Relaxed structures: P6/mmm LaGa2(0001) on P6/mmm NdGa2(0001)

1 cell of LaGa2(0001) on 1 of NdGa2(0001), with [2-1-10] along [11-20]; the film is strained by −1.2% and −1.2% in the plane and +1.4% along its normal. The learned potential PET-MAD placed the film on the substrate, for up to three pairs of terminations. DFT then relaxed up to 6 Å on each side of the interface, with the rest of the substrate held and the rest of the film rigid, and the same atoms of each slab alone.

The interface (12 Ga, 3 La and 3 Nd atoms), relaxed in r2SCAN+rVV10:
18
Lattice="4.232 0 0 -2.116 3.665 0 0 0 38.4" pbc="T T F"
Ga 2.119 1.212 7.205
Ga 0.002 2.433 7.205
Nd -2.109 3.663 9.154
Ga 2.116 1.222 11.381
Ga 0 2.443 11.381
Nd 0.001 0.001 13.492
Ga 2.121 1.219 15.665
Ga 0 2.444 15.654
Nd -2.112 3.664 17.793
Ga 2.125 1.218 19.965
Ga 0.002 2.443 19.963
La -2.106 3.662 22.19
Ga 2.122 1.22 24.464
Ga 0.006 2.442 24.464
La -2.101 3.664 26.647
Ga 2.126 1.218 29.009
Ga 0.01 2.438 28.977
La 0.008 0 30.955

The strained slab of P6/mmm LaGa2(0001) alone (6 Ga and 3 La atoms), relaxed in r2SCAN+rVV10:
9
Lattice="4.232 0 0 -2.116 3.665 0 0 0 24" pbc="T T F"
Ga 2.128 1.239 6.542
Ga 0.023 2.454 6.543
La 0.017 0.014 8.499
Ga 2.132 1.236 10.84
Ga 0.016 2.458 10.84
La 0.024 0.014 13.023
Ga 2.135 1.234 15.385
Ga 0.02 2.454 15.354
La 0.017 0.016 17.332

The interface (12 Ga, 3 La and 3 Nd atoms), relaxed in r2SCAN+rVV10:
18
Lattice="4.232 0 0 -2.116 3.665 0 0 0 38.4" pbc="T T F"
Nd 0.002 0.001 7.214
Ga 2.119 1.219 9.168
Ga 0.004 2.44 9.193
Nd -2.107 3.665 11.516
Ga 2.116 1.222 13.733
Ga 0 2.443 13.733
Nd -2.114 3.664 15.863
Ga 2.12 1.22 18.021
Ga -0.004 2.446 18.021
La 0 0.002 20.263
Ga 2.115 1.223 22.515
Ga -0.005 2.447 22.508
La 4.228 0.005 24.763
Ga 2.111 1.226 27.021
Ga -0.005 2.448 27.021
La 0.001 0.003 29.208
Ga 2.113 1.216 31.168
Ga -0.003 2.438 31.169

The strained slab of P6/mmm LaGa2(0001) alone (6 Ga and 3 La atoms), relaxed in r2SCAN+rVV10:
9
Lattice="4.232 0 0 -2.116 3.665 0 0 0 24" pbc="T T F"
La -0.006 0.014 6.511
Ga -0.008 2.459 8.587
Ga 2.106 1.238 8.677
La -0.009 0.016 10.936
Ga 2.107 1.238 13.175
Ga -0.009 2.459 13.175
La -0.003 0.015 15.362
Ga 2.109 1.228 17.322
Ga -0.007 2.45 17.322

The interface (12 Ga, 3 La and 3 Nd atoms), relaxed in r2SCAN+rVV10:
18
Lattice="4.232 0 0 -2.116 3.665 0 0 0 38.4" pbc="T T F"
Nd 0.002 0.001 7.141
Ga 2.119 1.219 9.095
Ga 0.004 2.44 9.121
Nd -2.107 3.665 11.443
Ga 2.116 1.222 13.661
Ga 0 2.443 13.661
Nd 4.193 0.002 15.785
Ga 2.102 1.141 17.843
Ga -0.016 2.37 17.782
Ga -0.409 3.445 20.226
Ga 1.708 2.217 20.282
La -0.371 0.923 22.367
Ga 1.722 2.151 24.63
Ga -0.394 3.373 24.63
La -0.386 0.93 26.813
Ga -0.39 3.369 29.144
Ga 1.725 2.149 29.175
La -0.393 0.931 31.122
